Relaxed structures from a DFT study of P on Ge's site at the 30° Shockley partial in Ge (Fd-3m)

They can include metastable forms and reference structures, such as a clean host or a free molecule. Learned potentials proposed many of the starting structures, and made any amorphous part.

The defect in the dipole's cell (Ge575P, net moment 0.5 μB), relaxed in r2SCAN:
576
Lattice="21.4749 -19.7064 0.976 20.3655 19.7064 -0.8394 0 0 16.0607" pbc="T T T"
Ge 12.515 9.42 -0.336
Ge 28.773 10.251 -0.282
Ge 17.225 6.144 -0.16
Ge 26.491 6.965 -0.194
Ge 26.473 9.414 -0.199
Ge 14.854 10.235 -0.211
Ge 14.883 12.706 -0.189
Ge 21.942 2.86 -0.053
Ge 17.279 3.686 -0.091
Ge 24.243 3.687 -0.084
Ge 24.187 6.141 -0.138
Ge 19.546 6.959 -0.133
Ge 19.527 9.417 -0.146
Ge 21.846 10.234 -0.144
Ge 21.855 12.692 -0.113
Ge 17.223 13.516 -0.12
Ge 24.17 13.513 -0.142
Ge 24.207 15.97 -0.073
Ge 17.285 15.977 -0.04
Ge 19.623 16.807 -0.017
Ge 19.748 -0.418 0.086
Ge 15.2 0.404 0.076
Ge 22.047 0.405 0.061
Ge 12.935 -0.431 0.159
Ge 12.971 -2.901 0.289
Ge 26.894 -2.863 0.26
Ge 29.328 -6.949 0.421
Ge 10.749 -6.302 0.46
Ge 31.663 -6.097 0.53
Ge 10.742 -3.895 0.46
Ge 31.655 -3.601 0.455
Ge 8.413 -7.024 0.584
Ge 6.143 -2.898 0.703
Ge 34.009 -2.83 0.902
Ge 6.201 -0.412 0.878
Ge 3.944 0.426 0.976
Ge 41.293 -0.428 1.11
Ge 39.01 0.423 1.168
Ge 4.231 2.885 1.198
Ge 6.599 3.685 1.277
Ge 34.244 -0.362 1.388
Ge 6.647 6.153 1.366
Ge 34.57 3.743 1.497
Ge 34.573 6.193 1.54
Ge 8.996 6.938 1.58
Ge 11.347 10.265 1.643
Ge 32.253 2.967 1.734
Ge 13.712 6.134 1.75
Ge 29.957 7.008 1.666
Ge 29.946 9.449 1.694
Ge 9.599 -0.653 1.796
Ge 11.435 2.808 1.755
Ge 13.755 3.669 1.837
Ge 27.664 6.16 1.801
Ge 16.04 6.959 1.831
Ge 16.03 9.423 1.81
Ge 25.314 10.228 1.818
Ge 25.315 12.677 1.845
Ge 18.458 2.862 1.94
Ge 25.413 2.867 1.923
Ge 20.77 3.681 1.943
Ge 27.703 3.708 1.852
Ge 20.712 6.137 1.884
Ge 23.025 6.956 1.872
Ge 23.003 9.41 1.86
Ge 18.359 10.237 1.859
Ge 18.377 12.698 1.89
Ge 20.703 13.517 1.906
Ge 30.143 -0.357 2.021
Ge 25.555 0.413 2.01
Ge 20.755 15.976 1.982
Ge 23.077 16.806 1.96
Ge 16.288 -0.42 2.136
Ge 23.254 -0.419 2.057
Ge 11.749 0.382 2.14
Ge 18.588 0.408 2.092
Ge 18.768 -16.813 2.189
Ge 21.091 -15.983 2.169
Ge 21.141 -13.524 2.245
Ge 21.067 -3.692 2.206
Ge 16.422 -2.876 2.226
Ge 23.38 -2.873 2.209
Ge 16.52 -12.699 2.306
Ge 23.468 -12.705 2.261
Ge 16.521 -10.245 2.331
Ge 23.486 -10.241 2.292
Ge 18.834 -9.424 2.29
Ge 25.816 -9.425 2.341
Ge 18.812 -6.968 2.278
Ge 25.809 -6.957 2.32
Ge 14.174 -6.165 2.348
Ge 21.126 -6.149 2.266
Ge 14.129 -3.711 2.294
Ge 28.1 -3.655 2.313
Ge 28.142 -6.13 2.402
Ge 9.582 -3.01 2.435
Ge 30.438 -2.804 2.408
P 32.248 0.663 2.389
Ge 30.493 -10.282 2.509
Ge 11.897 -9.459 2.455
Ge 11.883 -7.02 2.48
Ge 32.845 -6.955 2.573
Ge 7.257 -6.22 2.612
Ge 7.279 -3.781 2.656
Ge 35.192 -6.165 2.782
Ge 7.574 0.374 2.801
Ge 35.242 -3.695 2.876
Ge 37.61 -2.9 2.953
Ge 2.828 -0.428 2.978
Ge 0.543 0.417 3.038
Ge 37.889 -0.441 3.16
Ge 35.639 0.428 3.289
Ge 7.799 2.823 3.265
Ge 35.712 2.904 3.461
Ge 10.175 6.078 3.624
Ge 33.432 7.013 3.567
Ge 10.171 3.581 3.689
Ge 31.083 3.874 3.696
Ge 31.098 6.287 3.68
Ge 12.51 6.936 3.73
Ge 12.516 9.421 3.681
Ge 28.79 10.234 3.733
Ge 26.502 6.971 3.819
Ge 26.478 9.421 3.814
Ge 14.852 10.242 3.805
Ge 14.875 12.716 3.833
Ge 14.95 2.853 3.889
Ge 28.85 2.902 3.864
Ge 17.272 3.679 3.927
Ge 24.25 3.686 3.93
Ge 17.217 6.139 3.857
Ge 24.198 6.141 3.876
Ge 19.54 6.956 3.884
Ge 19.526 9.416 3.868
Ge 21.846 10.235 3.871
Ge 21.861 12.694 3.9
Ge 17.215 13.518 3.901
Ge 24.18 13.514 3.871
Ge 24.227 15.973 3.937
Ge 28.912 0.44 3.991
Ge 21.949 2.862 3.959
Ge 17.27 15.98 3.988
Ge 19.607 16.807 4.005
Ge 19.796 -0.414 4.088
Ge 26.647 -0.417 4.064
Ge 15.074 0.401 4.125
Ge 22.095 0.408 4.063
Ge 22.219 -16.818 4.168
Ge 17.649 -15.973 4.225
Ge 24.558 -15.989 4.191
Ge 17.595 -3.696 4.232
Ge 24.56 -3.695 4.24
Ge 19.897 -2.87 4.203
Ge 12.767 -0.457 4.237
Ge 17.675 -13.518 4.293
Ge 24.619 -13.527 4.272
Ge 19.991 -12.699 4.263
Ge 26.959 -12.716 4.339
Ge 19.996 -10.241 4.294
Ge 15.369 -9.423 4.349
Ge 22.316 -9.425 4.296
Ge 15.347 -6.972 4.342
Ge 22.295 -6.967 4.282
Ge 24.618 -6.153 4.31
Ge 17.652 -6.15 4.287
Ge 12.972 -2.904 4.312
Ge 26.876 -2.864 4.281
Ge 13.069 -10.262 4.43
Ge 26.986 -10.246 4.363
Ge 29.337 -6.949 4.437
Ge 29.326 -9.434 4.488
Ge 10.701 -6.173 4.485
Ge 31.677 -6.104 4.542
Ge 10.684 -3.71 4.493
Ge 31.7 -3.611 4.479
Ge 8.409 -7.024 4.601
Ge 6.186 -2.927 4.709
Ge 6.398 -0.461 4.824
Ge 34.083 -2.874 4.891
Ge 4.095 0.406 4.941
Ge 32.319 0.64 4.936
Ge 34.459 -0.44 5.241
Ge 41.219 -0.427 5.168
Ge 38.929 0.416 5.241
Ge 4.253 2.876 5.201
Ge 6.614 3.677 5.272
Ge 6.657 6.147 5.37
Ge 34.593 3.792 5.482
Ge 32.299 3.003 5.592
Ge 34.595 6.226 5.551
Ge 9.002 6.937 5.59
Ge 29.955 7.007 5.733
Ge 29.947 9.447 5.733
Ge 11.346 10.267 5.66
Ge 11.404 2.791 5.786
Ge 13.701 6.122 5.77
Ge 27.658 6.164 5.824
Ge 16.032 6.951 5.847
Ge 16.028 9.417 5.823
Ge 25.312 10.225 5.835
Ge 30.252 -0.379 5.909
Ge 25.407 2.868 5.948
Ge 13.736 3.651 5.858
Ge 27.693 3.714 5.872
Ge 20.715 6.138 5.896
Ge 23.027 6.956 5.883
Ge 23.002 9.409 5.874
Ge 18.359 10.232 5.873
Ge 18.381 12.693 5.902
Ge 25.309 12.674 5.866
Ge 20.707 13.516 5.917
Ge 18.463 2.864 5.952
Ge 20.773 3.682 5.956
Ge 20.763 15.975 5.99
Ge 23.087 16.807 5.965
Ge 16.325 -0.422 6.101
Ge 23.231 -0.419 6.102
Ge 18.616 0.409 6.074
Ge 25.524 0.414 6.075
Ge 18.756 -16.818 6.218
Ge 21.081 -15.985 6.192
Ge 21.066 -3.69 6.223
Ge 16.427 -2.877 6.232
Ge 23.377 -2.872 6.227
Ge 21.134 -13.525 6.264
Ge 16.537 -12.678 6.315
Ge 23.46 -12.703 6.28
Ge 16.53 -10.23 6.346
Ge 23.482 -10.242 6.308
Ge 18.841 -9.416 6.307
Ge 18.813 -6.962 6.298
Ge 25.807 -6.961 6.334
Ge 21.127 -6.146 6.284
Ge 14.136 -3.715 6.315
Ge 28.102 -3.664 6.323
Ge 11.576 0.357 6.264
Ge 11.898 -9.464 6.442
Ge 25.813 -9.427 6.358
Ge 11.888 -7.027 6.442
Ge 14.18 -6.168 6.355
Ge 28.14 -6.136 6.413
Ge 30.438 -2.811 6.398
Ge 30.494 -10.283 6.524
Ge 32.84 -6.954 6.597
Ge 7.249 -6.226 6.633
Ge 9.549 -2.999 6.584
Ge 7.255 -3.789 6.705
Ge 35.185 -6.163 6.814
Ge 35.234 -3.694 6.921
Ge 2.893 -0.425 6.933
Ge 7.388 0.411 6.927
Ge 37.589 -2.888 6.983
Ge 0.606 0.417 7.005
Ge 37.729 -0.418 7.233
Ge 9.527 -0.647 7.259
Ge 7.762 2.845 7.3
Ge 35.425 0.458 7.358
Ge 35.656 2.921 7.476
Ge 10.166 6.082 7.644
Ge 33.434 7.018 7.583
Ge 10.152 3.588 7.712
Ge 31.151 3.696 7.693
Ge 31.145 6.161 7.692
Ge 12.504 6.936 7.747
Ge 12.516 9.42 7.696
Ge 28.774 10.248 7.747
Ge 26.492 6.965 7.839
Ge 26.473 9.414 7.831
Ge 14.854 10.234 7.82
Ge 14.884 12.703 7.845
Ge 29.07 0.451 7.946
Ge 14.966 2.853 7.901
Ge 28.862 2.895 7.867
Ge 17.279 3.687 7.94
Ge 24.242 3.687 7.949
Ge 17.224 6.146 7.871
Ge 24.188 6.14 7.893
Ge 19.546 6.959 7.899
Ge 19.526 9.418 7.885
Ge 21.846 10.234 7.888
Ge 21.854 12.693 7.918
Ge 17.222 13.517 7.91
Ge 24.169 13.513 7.889
Ge 21.941 2.86 7.977
Ge 17.285 15.978 7.993
Ge 24.205 15.97 7.958
Ge 19.623 16.808 8.014
Ge 19.75 -0.417 8.115
Ge 26.765 -0.415 8.053
Ge 15.201 0.404 8.107
Ge 22.049 0.405 8.089
Ge 22.234 -16.818 8.176
Ge 17.616 -15.98 8.244
Ge 24.572 -15.991 8.195
Ge 17.587 -3.692 8.249
Ge 19.89 -2.871 8.22
Ge 12.936 -0.431 8.19
Ge 17.663 -13.521 8.311
Ge 24.625 -13.53 8.28
Ge 19.982 -12.702 8.281
Ge 26.966 -12.725 8.349
Ge 19.995 -10.243 8.31
Ge 22.316 -9.425 8.313
Ge 22.3 -6.966 8.297
Ge 17.642 -6.148 8.304
Ge 24.623 -6.15 8.324
Ge 24.567 -3.69 8.253
Ge 12.971 -2.901 8.32
Ge 26.889 -2.866 8.292
Ge 26.987 -10.253 8.376
Ge 13.053 -10.242 8.448
Ge 15.364 -9.426 8.366
Ge 15.336 -6.976 8.36
Ge 29.324 -9.436 8.502
Ge 29.33 -6.951 8.453
Ge 10.749 -6.302 8.49
Ge 10.742 -3.896 8.49
Ge 31.673 -3.597 8.496
Ge 8.413 -7.026 8.613
Ge 31.664 -6.093 8.56
Ge 6.142 -2.899 8.735
Ge 34.042 -2.839 8.921
Ge 6.198 -0.413 8.909
Ge 3.94 0.426 9.007
Ge 41.286 -0.426 9.138
Ge 39.001 0.42 9.198
Ge 4.23 2.884 9.229
Ge 6.599 3.685 9.308
Ge 34.262 -0.39 9.381
Ge 6.647 6.152 9.397
Ge 34.562 3.774 9.527
Ge 34.587 6.212 9.57
Ge 8.996 6.938 9.611
Ge 32.261 2.996 9.746
Ge 29.959 7.008 9.699
Ge 29.947 9.448 9.723
Ge 11.346 10.267 9.674
Ge 9.598 -0.654 9.826
Ge 11.435 2.808 9.786
Ge 13.712 6.135 9.781
Ge 27.667 6.157 9.831
Ge 16.029 9.425 9.844
Ge 25.315 10.228 9.849
Ge 13.755 3.669 9.868
Ge 27.707 3.704 9.887
Ge 20.714 6.137 9.915
Ge 16.039 6.96 9.864
Ge 23.026 6.955 9.903
Ge 23.004 9.41 9.891
Ge 18.359 10.238 9.89
Ge 18.376 12.699 9.922
Ge 25.315 12.677 9.875
Ge 20.702 13.518 9.937
Ge 30.091 -0.396 10.038
Ge 25.553 0.411 10.043
Ge 18.459 2.862 9.971
Ge 25.416 2.866 9.953
Ge 20.771 3.681 9.975
Ge 20.754 15.977 10.014
Ge 23.076 16.806 9.991
Ge 23.254 -0.419 10.087
Ge 18.593 0.408 10.123
Ge 18.764 -16.815 10.221
Ge 21.086 -15.986 10.199
Ge 21.068 -3.69 10.236
Ge 23.38 -2.873 10.239
Ge 16.291 -0.42 10.167
Ge 11.748 0.382 10.171
Ge 21.138 -13.527 10.276
Ge 16.528 -12.684 10.336
Ge 23.465 -12.709 10.292
Ge 23.481 -10.248 10.323
Ge 18.839 -9.418 10.321
Ge 18.815 -6.964 10.308
Ge 25.799 -6.971 10.35
Ge 21.128 -6.146 10.296
Ge 14.13 -3.711 10.325
Ge 28.084 -3.683 10.343
Ge 16.423 -2.876 10.256
Ge 16.527 -10.234 10.362
Ge 25.81 -9.435 10.371
Ge 14.175 -6.164 10.378
Ge 28.127 -6.148 10.432
Ge 30.402 -2.822 10.426
Ge 32.239 0.639 10.376
Ge 30.493 -10.282 10.539
Ge 11.897 -9.458 10.486
Ge 11.884 -7.019 10.511
Ge 9.583 -3.011 10.465
Ge 32.844 -6.953 10.604
Ge 7.259 -6.223 10.643
Ge 7.279 -3.783 10.687
Ge 35.192 -6.166 10.817
Ge 7.573 0.374 10.832
Ge 35.244 -3.7 10.908
Ge 37.61 -2.897 10.985
Ge 2.823 -0.427 11.009
Ge 0.535 0.416 11.07
Ge 37.893 -0.439 11.203
Ge 35.641 0.405 11.299
Ge 7.799 2.823 11.296
Ge 35.7 2.888 11.476
Ge 33.43 7.016 11.596
Ge 10.171 3.582 11.72
Ge 31.095 3.886 11.716
Ge 10.175 6.078 11.654
Ge 31.095 6.291 11.719
Ge 12.516 9.422 11.712
Ge 12.51 6.937 11.76
Ge 26.506 6.97 11.849
Ge 26.48 9.42 11.845
Ge 14.85 10.245 11.84
Ge 28.793 10.228 11.766
Ge 14.95 2.853 11.919
Ge 28.868 2.891 11.887
Ge 17.218 6.139 11.887
Ge 24.201 6.139 11.907
Ge 19.54 6.956 11.914
Ge 19.526 9.415 11.898
Ge 21.846 10.235 11.901
Ge 14.872 12.72 11.869
Ge 21.862 12.694 11.93
Ge 17.214 13.52 11.934
Ge 24.18 13.514 11.901
Ge 28.901 0.422 12.016
Ge 21.951 2.861 11.991
Ge 17.272 3.678 11.958
Ge 24.253 3.683 11.961
Ge 17.268 15.981 12.019
Ge 24.227 15.973 11.967
Ge 19.606 16.808 12.038
Ge 19.802 -0.414 12.121
Ge 26.64 -0.417 12.103
Ge 22.103 0.408 12.098
Ge 22.217 -16.819 12.198
Ge 24.557 -15.99 12.221
Ge 19.899 -2.869 12.234
Ge 15.076 0.4 12.155
Ge 17.635 -15.977 12.253
Ge 17.673 -13.52 12.322
Ge 24.618 -13.529 12.302
Ge 19.988 -12.701 12.294
Ge 19.995 -10.243 12.324
Ge 22.314 -9.427 12.327
Ge 22.293 -6.969 12.313
Ge 24.615 -6.155 12.341
Ge 17.654 -6.148 12.318
Ge 17.596 -3.695 12.263
Ge 24.558 -3.698 12.27
Ge 12.973 -2.904 12.343
Ge 26.872 -2.865 12.308
Ge 12.768 -0.458 12.267
Ge 26.958 -12.718 12.37
Ge 26.985 -10.248 12.393
Ge 15.37 -9.42 12.38
Ge 15.348 -6.971 12.373
Ge 13.07 -10.261 12.461
Ge 29.324 -9.435 12.518
Ge 29.335 -6.952 12.465
Ge 10.702 -6.174 12.516
Ge 10.684 -3.711 12.523
Ge 31.687 -3.603 12.498
Ge 8.411 -7.028 12.633
Ge 31.672 -6.096 12.57
Ge 6.186 -2.928 12.739
Ge 34.074 -2.859 12.912
Ge 6.397 -0.461 12.853
Ge 32.312 0.631 12.935
Ge 4.094 0.406 12.971
Ge 41.217 -0.426 13.208
Ge 4.253 2.876 13.232
Ge 34.445 -0.427 13.274
Ge 38.927 0.416 13.28
Ge 6.614 3.677 13.303
Ge 6.657 6.148 13.401
Ge 34.585 3.783 13.502
Ge 32.296 2.979 13.614
Ge 34.594 6.218 13.575
Ge 9.002 6.938 13.621
Ge 11.346 10.27 13.69
Ge 11.404 2.791 13.816
Ge 13.701 6.122 13.8
Ge 29.958 7.002 13.773
Ge 29.949 9.443 13.773
Ge 30.27 -0.371 13.934
Ge 13.737 3.651 13.888
Ge 27.7 3.711 13.888
Ge 20.716 6.137 13.926
Ge 27.661 6.161 13.854
Ge 16.033 6.95 13.878
Ge 23.028 6.955 13.912
Ge 16.028 9.416 13.854
Ge 23.002 9.409 13.903
Ge 18.359 10.231 13.903
Ge 25.313 10.224 13.864
Ge 18.382 12.693 13.932
Ge 25.31 12.673 13.896
Ge 20.708 13.515 13.947
Ge 18.464 2.863 13.983
Ge 25.413 2.867 13.979
Ge 20.774 3.682 13.986
Ge 20.764 15.974 14.02
Ge 23.088 16.807 13.996
Ge 16.326 -0.422 14.132
Ge 23.239 -0.418 14.143
Ge 18.617 0.409 14.104
Ge 25.533 0.413 14.117
Ge 18.752 -16.818 14.244
Ge 21.078 -15.985 14.222
Ge 21.133 -13.526 14.295
Ge 16.534 -12.681 14.344
Ge 23.459 -12.704 14.311
Ge 23.481 -10.242 14.339
Ge 18.84 -9.417 14.338
Ge 18.814 -6.963 14.329
Ge 21.127 -6.146 14.315
Ge 14.136 -3.715 14.346
Ge 21.067 -3.69 14.255
Ge 28.1 -3.665 14.349
Ge 16.427 -2.878 14.263
Ge 23.378 -2.872 14.259
Ge 11.576 0.357 14.293
Ge 16.529 -10.232 14.376
Ge 25.812 -9.428 14.388
Ge 25.806 -6.962 14.363
Ge 14.18 -6.169 14.386
Ge 28.138 -6.136 14.44
Ge 30.429 -2.803 14.419
Ge 11.898 -9.465 14.474
Ge 11.888 -7.028 14.474
Ge 30.494 -10.281 14.554
Ge 32.838 -6.949 14.623
Ge 9.549 -3 14.614
Ge 7.25 -6.226 14.663
Ge 7.256 -3.789 14.735
Ge 35.179 -6.148 14.85
Ge 35.221 -3.669 14.948
Ge 37.585 -2.886 15.015
Ge 2.897 -0.425 14.965
Ge 0.611 0.417 15.038
Ge 7.388 0.411 14.956
Ge 9.528 -0.647 15.289
Ge 37.726 -0.419 15.282
Ge 7.763 2.845 15.33
Ge 35.413 0.46 15.38
Ge 35.658 2.918 15.492
Ge 33.436 7.011 15.609
Ge 10.152 3.588 15.742
Ge 31.157 3.669 15.709
Ge 10.166 6.082 15.674
Ge 31.152 6.145 15.737
Ge 12.505 6.937 15.776
Ge 14.965 2.852 15.93
Ge 28.859 2.902 15.894
Ge 29.106 0.464 15.964
Ge 26.792 -0.412 16.099
Ge 22.235 -16.818 16.206
Ge 24.572 -15.99 16.225
Ge 17.618 -15.981 16.273
Ge 17.661 -13.523 16.339
Ge 24.626 -13.529 16.31
Ge 19.981 -12.703 16.312
Ge 19.995 -10.244 16.34
Ge 22.316 -9.424 16.344
Ge 22.301 -6.965 16.328
Ge 17.641 -6.149 16.335
Ge 17.586 -3.694 16.28
Ge 24.569 -3.687 16.285
Ge 19.889 -2.872 16.25
Ge 26.966 -12.724 16.379
Ge 26.988 -10.251 16.406
Ge 15.363 -9.429 16.396
Ge 15.335 -6.978 16.391
Ge 24.625 -6.147 16.355
Ge 13.053 -10.247 16.479
Ge 29.324 -9.434 16.533
